Relaxed structures from a DFT study of atomic F adsorbed on Si(110), with one H on each top Si atom

They can include metastable forms and reference structures, such as a clean host or a free molecule. Learned potentials proposed many of the starting structures, and made any amorphous part.

A slab (FH24Si60, net moment 1 μB), relaxed in r2SCAN+rVV10 with the first 24 atoms held:
85
Lattice="11.531 0 0 0 10.8715 0 0 0 27" pbc="T T F"
H 0 0.874 5
H 3.844 0.874 5
H 7.687 0.874 5
H 1.922 3.203 5
H 5.766 3.203 5
H 9.609 3.203 5
H 0 6.309 5
H 3.844 6.309 5
H 7.687 6.309 5
H 1.922 8.639 5
H 5.766 8.639 5
H 9.609 8.639 5
Si 0 0 6.214
Si 3.844 0 6.214
Si 7.687 0 6.214
Si 1.922 4.077 6.214
Si 5.766 4.077 6.214
Si 9.609 4.077 6.214
Si 0 5.436 6.214
Si 3.844 5.436 6.214
Si 7.687 5.436 6.214
Si 1.922 9.513 6.214
Si 5.766 9.513 6.214
Si 9.609 9.513 6.214
Si -0.001 1.36 8.129
Si 3.844 1.367 8.115
Si 7.688 1.36 8.129
Si 1.92 2.721 8.133
Si 5.768 2.721 8.133
Si 9.609 2.721 8.131
Si 3.844 6.794 8.13
Si 7.689 6.795 8.129
Si 11.529 6.795 8.129
Si 1.921 8.151 8.129
Si 5.767 8.152 8.129
Si 9.609 8.156 8.13
Si 0.001 0.001 10.048
Si 7.687 0.001 10.048
Si 1.921 9.513 10.047
Si 5.767 9.513 10.047
Si 3.844 10.861 10.019
Si 1.919 4.082 10.052
Si 5.769 4.082 10.052
Si 9.609 4.078 10.053
Si 3.844 5.436 10.051
Si 7.691 5.444 10.053
Si 11.528 5.443 10.053
Si 9.61 9.514 10.051
Si 3.844 1.409 11.858
Si 0.007 1.357 11.969
Si 7.681 1.357 11.969
Si 1.92 2.722 11.979
Si 5.768 2.722 11.98
Si 9.61 2.709 11.968
Si 0.004 6.807 11.973
Si 3.844 6.792 11.972
Si 7.684 6.807 11.972
Si 1.934 8.165 11.972
Si 5.754 8.165 11.972
Si 9.609 8.164 11.976
Si 0.012 0.006 13.888
Si 7.676 0.006 13.888
Si 1.923 4.087 13.893
Si 5.766 4.087 13.893
Si 9.61 4.082 13.869
Si 3.844 5.43 13.886
Si 7.69 5.426 13.874
Si 11.53 5.426 13.875
Si 9.61 9.543 13.882
Si 1.846 9.408 13.969
Si 5.842 9.409 13.968
F 3.842 1.062 14.832
Si 3.844 10.314 14.834
H 1.493 8.392 15.012
H 6.196 8.392 15.012
H 0.006 0.883 15.098
H 7.683 0.882 15.098
H 1.911 3.219 15.107
H 5.777 3.219 15.107
H 9.61 3.215 15.087
H 3.844 6.317 15.092
H 7.71 6.282 15.098
H 11.51 6.282 15.099
H 9.609 8.671 15.096
H 3.844 9.963 16.283

A slab (FH24Si60, net moment 1 μB), relaxed in r2SCAN+rVV10 with the first 24 atoms held:
85
Lattice="11.531 0 0 0 10.8715 0 0 0 27" pbc="T T F"
H 0 0.874 5
H 3.844 0.874 5
H 7.687 0.874 5
H 1.922 3.203 5
H 5.766 3.203 5
H 9.609 3.203 5
H 0 6.309 5
H 3.844 6.309 5
H 7.687 6.309 5
H 1.922 8.639 5
H 5.766 8.639 5
H 9.609 8.639 5
Si 0 0 6.214
Si 3.844 0 6.214
Si 7.687 0 6.214
Si 1.922 4.077 6.214
Si 5.766 4.077 6.214
Si 9.609 4.077 6.214
Si 0 5.436 6.214
Si 3.844 5.436 6.214
Si 7.687 5.436 6.214
Si 1.922 9.513 6.214
Si 5.766 9.513 6.214
Si 9.609 9.513 6.214
Si 0 1.362 8.124
Si 3.843 1.358 8.129
Si 7.688 1.358 8.129
Si 1.922 2.718 8.128
Si 5.766 2.716 8.128
Si 9.609 2.718 8.128
Si 0 6.795 8.131
Si 3.844 6.795 8.129
Si 7.687 6.795 8.129
Si 1.921 8.154 8.13
Si 5.766 8.154 8.128
Si 9.609 8.154 8.13
Si 0 -0.001 10.04
Si 3.844 -0.001 10.049
Si 7.687 -0.001 10.049
Si 1.922 4.077 10.047
Si 5.765 4.073 10.047
Si 9.609 4.077 10.047
Si 3.845 5.433 10.045
Si 7.686 5.433 10.045
Si 5.765 9.512 10.048
Si 0 5.437 10.052
Si 1.922 9.513 10.052
Si 9.609 9.513 10.052
Si 0 1.374 11.958
Si 3.844 1.358 11.968
Si 7.687 1.358 11.968
Si 1.928 2.724 11.97
Si 5.765 2.718 11.97
Si 9.603 2.724 11.97
Si 0 6.787 11.982
Si 3.848 6.788 11.967
Si 7.682 6.788 11.967
Si 1.924 8.144 11.966
Si 9.607 8.144 11.966
Si 5.765 8.152 11.967
Si 0 10.804 13.787
Si 1.925 4.079 13.888
Si 5.765 4.084 13.882
Si 9.605 4.079 13.888
Si 0 5.416 13.893
Si 3.843 5.425 13.881
Si 7.687 5.426 13.88
Si 1.935 9.516 13.885
Si 5.765 9.517 13.879
Si 9.596 9.515 13.885
Si 3.849 10.867 13.883
Si 7.682 10.867 13.883
H 3.847 0.866 15.097
H 7.684 0.866 15.097
H 1.936 3.193 15.09
H 5.765 3.207 15.092
H 9.593 3.194 15.09
H 0 6.296 15.101
H 3.846 6.306 15.089
H 7.684 6.306 15.088
H 1.907 8.647 15.1
H 5.765 8.644 15.092
H 9.624 8.647 15.1
H 11.521 1.334 15.812
F 11.52 1.881 16.573
